Relaxed surfaces of Na4B2O5 (C2/c)

Miller indices refer to the conventional cell with roughly a = 11.3 Å, b = 7.6 Å, c = 6.9 Å, beta = 107.0°. A slab's termination, or an adsorbate's site, needn't be the most stable one. Unless it was free, the lattice is the bulk crystal's, which may come from another functional.

A (111) slab (12 B, 24 Na and 30 O atoms), relaxed in r2SCAN with the first 22 atoms held:
66
Lattice="6.76 0 0 2.5252 9.8915 0 0 0 26.7024" pbc="T T F"
Na 3.195 4.784 11.578
Na 6.529 1.624 11.758
O 1.197 3.596 11.851
Na 6.661 8.746 12.201
O 4.262 1.269 12.479
O 5.837 4.288 12.637
B 7.202 3.948 12.93
O 5.924 6.66 12.877
O 3.544 9.747 12.928
B 5.266 5.509 13.132
Na 2.545 2.614 13.351
Na 3.808 7.56 13.351
B 9.109 9.611 13.57
B 4.648 1.28 13.773
O 4.071 5.372 13.775
O 8.451 8.46 13.826
O 6.013 0.941 14.066
O 7.588 3.959 14.224
Na 7.714 6.373 14.501
O 3.893 1.632 14.852
Na 5.321 3.604 14.945
Na 1.895 0.444 15.124
Na 4.286 7.426 7.203
O 6.225 8.353 7.825
Na 7.383 6.492 7.934
Na 2.893 3.664 8.012
O 2.782 5.978 8.023
O 4.146 9.353 8.462
O 1.846 1.873 8.594
B 5.518 8.993 8.78
B 1.166 0.765 8.92
O 6.123 5.089 8.939
Na 8.021 9.003 9.104
B 2.941 6.368 9.326
Na 6.757 3.026 9.414
B 4.911 4.887 9.48
O 6.825 0.745 9.73
O 4.339 3.687 9.732
O 4.182 6.062 9.96
O 2.031 7.046 10.077
O 5.931 9.263 10.051
Na 3.504 1.667 10.345
Na 3.701 8.756 10.744
Na 6.936 5.951 10.894
Na 7.439 9.169 15.808
Na 3.914 6.364 15.958
Na 1.585 3.562 16.358
O 5.584 8.074 16.626
O 1.684 5.857 16.652
O 3.433 9.058 16.743
O 0.751 1.541 16.97
O 5.025 4.484 16.972
B 0.179 0.341 17.223
Na 5.093 2.203 17.288
B 4.674 8.752 17.377
Na 6.354 6.117 17.599
O 5.727 0.139 17.764
B 3.924 4.463 17.782
B 2.097 6.126 17.923
O 3.244 3.355 18.108
O 3.469 5.766 18.241
Na 2.197 1.565 18.691
O 4.833 9.142 18.679
Na 6.992 8.628 18.769
O 8.15 6.766 18.877
Na 3.329 7.694 19.499

A (11-1) slab (12 B, 24 Na and 30 O atoms), relaxed in r2SCAN with the first 24 atoms held:
66
Lattice="6.76 0 0 0.8947 8.3556 0 0 0 29.6233" pbc="T T F"
Na 2.545 2.256 12.344
Na 6.372 6.434 12.344
O 1.197 3.82 13.223
O 4.255 6.021 13.274
Na 5.321 0.733 13.44
Na 2.466 7.661 13.45
B 0.442 2.767 13.647
O 0.828 1.477 13.745
O 5.837 3.082 13.966
Na 3.195 4.172 14.389
B 4.914 6.354 14.405
O 6.109 7.004 14.498
O 4.071 2.02 15.125
B 5.266 2.671 15.218
Na 6.985 4.853 15.234
O 4.343 5.942 15.658
O 2.591 7.548 15.878
B 2.978 6.258 15.976
Na 0.954 1.363 16.173
Na 4.859 8.291 16.183
O 5.924 3.003 16.349
O 2.223 5.205 16.4
Na 3.808 2.591 17.279
Na 0.875 6.769 17.279
Na 0.912 0.535 7.613
O 3.59 7.549 8.283
O 5.644 1.645 8.431
Na 0.838 4.432 8.632
B 2.779 6.535 8.623
Na 3.699 3.09 8.805
O 2.983 5.216 8.797
O 1.381 6.988 8.94
Na 5.664 7.844 9.057
O 1.104 2.205 9.225
B 6.543 1.88 9.415
B 0.963 6.526 10.244
Na 1.978 0.283 10.307
O 6.599 5.758 10.258
O 6.114 1.72 10.774
B 4.701 1.816 11.049
O 4.175 3.073 11.04
Na 3.408 5.26 11.206
O 1.682 6.905 11.333
O 4.026 0.693 11.41
Na 6.292 3.88 11.485
O 1.745 2.129 18.245
O 6.146 8.291 18.173
Na 6.814 3.803 18.29
Na 3.702 5.157 18.288
O 5.882 5.91 18.468
B 5.488 7.195 18.651
B 2.39 2.484 19.382
O 3.575 3.163 19.437
O 4.306 7.468 19.42
Na 0.75 0.298 19.519
Na 4.401 1.02 20.119
O 2.239 6.51 20.081
B 3.583 6.579 20.321
O 1.863 2.057 20.644
Na 6.673 6.025 20.671
O 7.119 3.88 20.764
B 0.499 2.526 20.858
O 6.266 1.65 21.02
Na 4.993 3.672 21.167
Na 2.396 4.53 21.219
O 4.291 5.821 21.178
